Relaxed surfaces of Lu2FeCo3 (P4332)

Miller indices refer to the conventional cell with roughly a = 7.1 Å. A slab's termination, or an adsorbate's site, needn't be the most stable one. Unless it was free, the lattice is the bulk crystal's, which may come from another functional.

A (111) slab (36 Co, 12 Fe and 24 Lu atoms, net moment 73.9 μB), relaxed in r2SCAN with the first 29 atoms held:
72
Lattice="10.0551 0 0 5.0276 8.708 0 0 0 27.0634" pbc="T T F"
Lu 5.028 2.903 11.233
Co 2.521 1.438 11.725
Co 7.549 1.465 11.725
Co 5.012 5.805 11.725
Fe 10.055 5.805 11.725
Lu 0 0 12.217
Lu 5.045 0.01 12.245
Lu 2.514 4.334 12.245
Lu 7.524 4.364 12.245
Fe 2.514 0 13.777
Co 7.557 0 13.777
Co 1.249 2.164 13.777
Co 3.771 2.168 13.79
Co 6.292 2.181 13.79
Fe 8.798 2.177 13.777
Co 10.047 4.35 13.765
Co 5.02 4.358 13.79
Fe 3.771 6.531 13.777
Co 6.277 6.544 13.777
Co 8.798 6.54 13.765
Co 11.32 6.527 13.765
Lu 0 0 15.338
Lu 12.551 4.344 15.31
Lu 7.541 4.374 15.31
Lu 10.073 8.698 15.31
Fe 5.028 2.903 15.83
Co 10.04 2.903 15.83
Co 12.577 7.243 15.83
Co 7.549 7.27 15.83
Fe 0 0 7.884
Co 7.557 4.339 7.931
Co 12.574 4.375 7.931
Co 10.034 8.702 7.931
Lu 5.028 2.903 8.032
Lu 10.114 2.94 8.016
Lu 7.544 7.187 8.016
Lu 12.507 7.289 8.016
Co 1.294 0.726 9.597
Co 6.293 0.772 9.649
Co 8.779 0.758 9.597
Co 2.549 2.872 9.649
Co 6.24 5.064 9.649
Co 5.009 7.224 9.597
Fe 3.707 0.754 9.689
Fe 7.548 2.833 9.689
Fe 3.827 5.12 9.689
Co 8.843 5.076 9.675
Co 11.293 5.12 9.675
Co 10.03 7.22 9.675
Lu 10.082 2.876 11.149
Lu 7.505 7.247 11.149
Lu 12.578 7.293 11.149
Lu 7.545 1.416 16.417
Lu 2.481 1.466 16.417
Lu 5.057 5.826 16.417
Lu 10.055 5.805 16.372
Co 5.003 1.46 17.926
Co 3.791 3.645 17.926
Co 6.289 3.603 17.926
Fe 8.872 3.56 17.858
Co 11.367 3.688 17.933
Co 7.565 5.728 17.933
Fe 12.592 5.904 17.858
Fe 8.702 7.953 17.858
Co 11.233 8 17.933
Co 10.032 1.407 17.961
Co 6.258 8.025 17.961
Co 13.876 7.984 17.961
Lu 10.055 5.805 19.425
Lu 7.547 1.252 19.454
Lu 2.339 1.546 19.454
Lu 5.197 5.91 19.454

A (111) slab (36 Co, 12 Fe and 24 Lu atoms, net moment 73.9 μB), relaxed in r2SCAN with the first 32 atoms held:
72
Lattice="10.0551 0 0 5.0276 8.708 0 0 0 27.5837" pbc="T T F"
Lu 10.073 2.893 11.725
Lu 7.524 7.247 11.725
Lu 12.569 7.277 11.725
Lu 5.028 2.903 11.754
Co 2.521 1.438 12.245
Co 7.549 1.465 12.245
Co 5.012 5.805 12.245
Fe 10.055 5.805 12.245
Lu 0 0 12.737
Lu 5.045 0.01 12.766
Lu 2.514 4.334 12.766
Lu 7.524 4.364 12.766
Fe 2.514 0 14.298
Co 7.557 0 14.298
Co 1.249 2.164 14.298
Co 3.771 2.168 14.31
Co 6.292 2.181 14.31
Fe 8.798 2.177 14.298
Co 10.047 4.35 14.285
Co 5.02 4.358 14.31
Fe 3.771 6.531 14.298
Co 6.277 6.544 14.298
Co 8.798 6.54 14.285
Co 11.32 6.527 14.285
Lu 12.551 4.344 15.83
Lu 7.541 4.374 15.83
Lu 10.073 8.698 15.83
Lu 0 0 15.859
Fe 5.028 2.903 16.35
Co 10.04 2.903 16.35
Co 12.577 7.243 16.35
Co 7.549 7.27 16.35
Lu 7.534 1.464 7.613
Lu 5.008 5.812 7.639
Co 7.356 4.267 8.342
Fe 14.958 8.651 8.342
Co 5.111 0.084 8.45
Lu 4.743 2.759 8.546
Lu 10.171 3.055 8.548
Co 2.582 4.409 8.469
Lu 7.738 7.276 8.535
Lu 12.247 7.115 8.576
Co 1.258 0.709 10.138
Co 8.752 0.771 10.145
Fe 3.714 0.713 10.244
Co 6.315 0.772 10.235
Co 2.489 2.871 10.236
Fe 7.543 2.889 10.178
Fe 3.799 5.111 10.234
Co 6.247 5.098 10.183
Co 8.792 5.077 10.2
Co 5.026 7.22 10.152
Co 11.274 5.083 10.256
Co 10.01 7.236 10.276
Lu 2.501 1.481 16.867
Lu 10.064 5.817 16.861
Lu 7.53 1.449 17.126
Lu 5.046 5.813 17.131
Co 4.913 1.414 18.307
Co 10.194 1.472 18.302
Co 3.692 3.603 18.307
Co 6.202 3.624 18.291
Co 7.679 5.783 18.332
Co 13.769 7.987 18.277
Co 6.341 8.133 18.34
Fe 8.889 3.692 18.351
Fe 12.507 5.849 18.381
Co 11.167 7.918 18.372
Fe 8.75 7.99 18.403
Co 11.344 3.727 18.452
Lu 2.538 1.659 19.931
Lu 10.047 5.817 19.964

A (100) slab (24 Co, 8 Fe and 16 Lu atoms, net moment 47.8 μB), relaxed in r2SCAN:
48
Lattice="7.1101 0 0 0 7.1101 0 0 0 29.485" pbc="T T F"
Lu 5.427 1.814 7.63
Fe 2.838 0.987 8.584
Co 0.807 2.534 8.705
Co 6.133 4.348 8.675
Co 4.602 6.337 8.687
Lu 3.246 3.891 9.074
Lu 0.302 6.812 9.171
Co 4.488 0.953 10.276
Fe 6.206 2.621 10.274
Co 0.859 4.394 10.389
Co 2.72 6.279 10.37
Lu 1.817 1.798 11.126
Lu 5.322 5.327 11.121
Fe 0.899 6.216 12.041
Co 6.252 0.864 12.053
Co 4.439 2.681 12.053
Co 2.684 4.431 12.068
Lu 3.586 0.025 12.956
Lu 7.107 3.513 12.969
Co 0.902 0.883 13.84
Fe 4.456 4.436 13.845
Co 6.22 6.212 13.829
Co 2.666 2.652 13.859
Lu 1.76 5.318 14.723
Lu 5.35 1.763 14.762
Fe 2.654 0.881 15.64
Co 6.208 4.438 15.645
Co 4.444 6.207 15.626
Co 0.89 2.657 15.656
Lu 3.524 3.58 16.529
Lu 0.003 7.068 16.516
Co 4.426 0.875 17.417
Fe 6.211 2.661 17.444
Co 0.858 4.419 17.432
Co 2.671 6.236 17.432
Lu 1.788 1.772 18.364
Lu 5.293 5.354 18.359
Co 6.251 0.839 19.096
Co 4.391 2.724 19.115
Co 2.622 4.508 19.209
Fe 0.904 6.176 19.211
Lu 6.808 3.257 20.314
Lu 3.864 0.336 20.411
Co 0.977 0.793 20.81
Co 2.508 2.782 20.798
Co 6.303 6.089 20.78
Fe 4.272 4.542 20.901
Lu 1.683 5.369 21.855

A (210) slab (48 Co, 16 Fe and 32 Lu atoms, net moment 98.1 μB), relaxed in r2SCAN:
96
Lattice="7.1101 0 0 0 15.8986 0 0 0 27.9922" pbc="T T F"
Lu 6.644 12.168 7.626
Fe 2.509 13.894 8.097
Co 4.096 1.83 8.194
Co 6.387 6.068 8.259
Fe 0.879 9.656 8.321
Lu 5.231 15.069 8.317
Lu 2.101 6.862 8.351
Co 2.64 0.234 8.932
Lu 0.175 1.656 8.864
Lu 3.859 9.669 8.877
Co 0.846 4.423 8.985
Co 6.268 8.244 9.017
Co 4.349 12.543 8.962
Co 0.782 14.662 9.498
Co 2.571 2.823 9.647
Lu 5.146 4.056 9.701
Co 4.492 6.845 9.687
Co 6.291 10.681 9.679
Lu 1.766 11.859 9.987
Fe 4.509 1.19 10.343
Fe 6.184 13.08 10.376
Co 2.706 5.188 10.477
Co 1.099 9.063 10.499
Lu 0.049 6.34 10.808
Lu 3.494 14.309 10.844
Co 6.229 15.473 11.119
Fe 0.819 3.558 11.176
Fe 2.765 7.5 11.205
Co 4.435 11.501 11.231
Lu 1.697 0.795 11.533
Lu 5.368 8.752 11.585
Co 6.21 1.996 11.907
Co 2.729 9.927 12.003
Co 0.836 13.885 12.004
Co 4.498 5.933 12.085
Lu 3.601 3.189 12.335
Lu 0.038 11.099 12.413
Co 4.473 0.416 12.754
Co 6.225 4.374 12.788
Co 2.643 12.334 12.813
Co 0.929 8.309 12.862
Lu 5.325 13.516 13.18
Lu 1.804 5.533 13.252
Co 0.895 2.786 13.551
Fe 4.445 10.731 13.596
Co 2.657 14.713 13.579
Fe 6.255 6.762 13.662
Lu 0.015 -0.001 13.966
Lu 3.57 7.95 14.026
Fe 2.7 1.187 14.33
Co 4.45 5.163 14.441
Co 6.212 9.135 14.413
Fe 0.89 13.117 14.396
Lu 5.359 2.416 14.74
Lu 1.77 10.332 14.812
Co 4.484 15.539 15.13
Co 2.67 3.576 15.205
Co 0.918 7.533 15.238
Co 6.199 11.513 15.18
Lu 3.593 12.749 15.579
Lu 0.046 4.76 15.657
Co 0.943 2.016 15.908
Co 4.391 9.963 15.988
Co 6.284 13.921 15.989
Co 2.655 5.953 16.086
Lu 1.813 15.095 16.407
Lu 5.252 7.154 16.459
Fe 6.32 0.449 16.788
Fe 4.374 4.392 16.816
Co 0.88 12.347 16.761
Co 2.674 8.374 16.874
Lu 7.049 9.539 17.148
Lu 3.604 1.61 17.184
Co 6.261 2.761 17.515
Co 4.654 14.785 17.493
Fe 0.954 6.759 17.649
Fe 2.629 10.768 17.616
Lu 5.321 11.988 18.005
Co 0.937 1.105 18.305
Lu 1.591 3.894 18.291
Co 6.126 5.126 18.346
Co 2.736 13.167 18.313
Co 4.337 9.186 18.494
Co 4.401 3.526 19.007
Co 0.794 11.305 19.03
Co 2.713 15.604 18.976
Lu 3.731 6.293 19.128
Co 6.195 7.715 19.06
Lu 0.304 14.179 19.115
Lu 5.656 1.087 19.642
Co 2.832 1.882 19.733
Lu 1.676 8.779 19.675
Fe 4.434 14.191 19.671
Co 0.541 6.12 19.798
Fe 6.064 9.954 19.895
Lu 3.089 11.68 20.366

A (110) slab (36 Co, 12 Fe and 24 Lu atoms, net moment 72.9 μB), relaxed in r2SCAN:
72
Lattice="7.1101 0 0 0 10.0551 0 0 0 30.3074" pbc="T T F"
Co 1.148 2.563 7.859
Co 4.185 10.006 7.859
Lu 5.157 2.549 8.614
Lu 0.176 10.02 8.614
Lu 0.109 5.03 8.779
Lu 5.224 7.539 8.779
Fe 2.666 6.284 8.946
Co 2.666 1.257 8.969
Co 2.653 3.858 9.056
Co 2.679 8.711 9.056
Co 4.463 5.07 10.026
Co 0.87 7.499 10.026
Fe 4.537 0.013 10.119
Fe 0.796 2.501 10.119
Co 6.221 1.257 11.331
Co 6.191 3.815 11.33
Fe 6.221 6.284 11.32
Co 6.252 8.754 11.33
Lu 3.604 2.537 11.374
Lu 1.779 5.024 11.437
Lu 3.553 7.545 11.437
Lu 1.728 10.032 11.374
Co 4.464 0.014 12.63
Co 0.868 2.5 12.63
Co 4.489 5.027 12.66
Co 0.844 7.542 12.66
Fe 2.666 1.257 13.875
Lu 5.344 2.516 13.892
Co 2.675 3.762 13.904
Lu 0.004 5.016 13.903
Co 2.666 6.284 13.917
Lu 5.329 7.553 13.903
Co 2.657 8.807 13.904
Lu 7.099 10.053 13.892
Co 4.444 0.013 15.154
Co 0.889 2.501 15.154
Fe 4.444 5.029 15.154
Fe 0.889 7.54 15.154
Fe 6.221 1.257 16.432
Lu 3.544 2.516 16.415
Co 6.212 3.762 16.403
Lu 1.774 5.016 16.404
Co 6.221 6.284 16.39
Lu 3.559 7.553 16.404
Co 6.23 8.807 16.403
Lu 1.789 10.053 16.415
Co 4.399 5.027 17.648
Co 0.934 7.542 17.648
Co 4.423 0.014 17.678
Co 0.909 2.5 17.678
Lu 5.283 2.537 18.933
Lu 7.108 5.024 18.87
Lu 5.334 7.545 18.87
Lu 0.049 10.032 18.933
Co 2.666 1.257 18.977
Co 2.697 3.815 18.978
Fe 2.666 6.284 18.988
Co 2.636 8.754 18.978
Fe 4.351 0.013 20.188
Fe 0.982 2.501 20.188
Co 4.425 5.07 20.281
Co 0.908 7.499 20.281
Co 6.221 1.257 21.338
Co 6.234 3.858 21.251
Co 6.208 8.711 21.251
Fe 6.221 6.284 21.361
Lu 1.669 5.03 21.529
Lu 3.664 7.539 21.529
Lu 3.731 2.549 21.693
Lu 1.602 10.02 21.693
Co 0.63 2.563 22.448
Co 4.703 10.006 22.448

A (211) slab (48 Co, 16 Fe and 32 Lu atoms, net moment 99.2 μB), relaxed in r2SCAN with the first 36 atoms held:
96
Lattice="10.0551 0 0 0 12.315 0 0 0 26.1396" pbc="T T F"
Co 1.265 1.539 11.272
Fe 3.771 1.539 11.258
Co 6.277 1.527 11.254
Co 8.798 1.527 11.267
Co 5.02 3.592 11.971
Co 10.047 3.592 11.997
Lu 0 8.217 11.964
Lu 5.045 8.217 11.994
Co 2.521 9.737 11.98
Co 7.549 9.762 11.989
Lu 0.018 11.282 11.974
Lu 5.028 11.282 12.004
Co 6.292 5.644 12.697
Fe 8.798 5.644 12.71
Co 1.249 5.657 12.714
Co 3.771 5.657 12.701
Lu 7.524 0.007 13.446
Fe 0 1.539 13.435
Co 5.012 1.539 13.435
Lu 2.514 3.1 13.435
Lu 7.524 3.072 13.425
Fe 2.514 7.697 13.435
Co 7.557 7.697 13.435
Lu 2.514 12.293 13.435
Co 1.249 9.737 14.157
Co 3.771 9.737 14.17
Co 6.292 9.749 14.174
Fe 8.798 9.749 14.161
Lu 0.018 4.112 14.897
Lu 5.028 4.112 14.867
Co 7.549 5.632 14.882
Co 2.521 5.657 14.891
Lu 0 7.177 14.907
Lu 5.045 7.177 14.877
Co 5.02 11.802 14.9
Co 10.047 11.802 14.874
Lu 2.515 7.959 7.476
Lu 7.472 8.054 7.468
Lu 2.526 11.279 7.564
Lu 7.556 11.345 7.562
Fe 2.515 3.792 7.701
Co 5.042 9.741 7.848
Fe 10.053 9.715 7.82
Co 7.528 3.756 7.904
Co 1.294 5.635 8.52
Co 3.775 5.657 8.5
Co 6.299 5.709 8.482
Fe 8.859 5.687 8.466
Lu 0 3.12 8.834
Lu 5.035 3.166 8.836
Co 10.048 7.688 9.023
Lu 0.055 0.038 9.131
Lu 5.013 0.048 9.104
Co 7.547 1.495 9.126
Co 2.536 1.678 9.074
Co 5.025 7.663 9.067
Co 1.316 9.771 9.739
Co 8.743 9.781 9.745
Fe 3.731 9.748 9.785
Co 6.324 9.777 9.779
Lu 7.555 4.039 10.538
Lu 2.495 7.197 10.512
Lu 7.552 7.225 10.505
Co 2.534 11.813 10.522
Fe 7.55 11.816 10.502
Lu 2.486 4.069 10.552
Fe 5.026 5.632 10.6
Co 10.029 5.615 10.592
Co 1.216 1.533 15.655
Fe 3.833 1.522 15.662
Co 6.241 1.553 15.658
Co 8.847 1.561 15.657
Fe 5.062 9.754 16.345
Co 10.041 9.83 16.347
Co 2.51 3.627 16.384
Fe 7.536 3.674 16.365
Lu 2.515 11.265 16.362
Lu 7.565 11.304 16.353
Lu 2.465 8.123 16.454
Lu 7.547 8.095 16.55
Co 1.196 5.607 16.983
Fe 3.693 5.594 17.001
Co 6.158 5.618 16.963
Co 8.778 5.588 16.984
Co 2.503 1.628 17.573
Co 7.549 1.596 17.568
Co 4.997 7.618 17.619
Co 0.035 7.549 17.684
Lu 0.03 0.032 17.989
Lu 5.052 3.259 17.953
Lu 0.028 3.355 17.997
Lu 5.046 12.297 17.999
Co 1.21 9.611 18.335
Co 3.806 9.615 18.285
Co 6.346 9.816 18.281
Fe 8.909 9.635 18.416
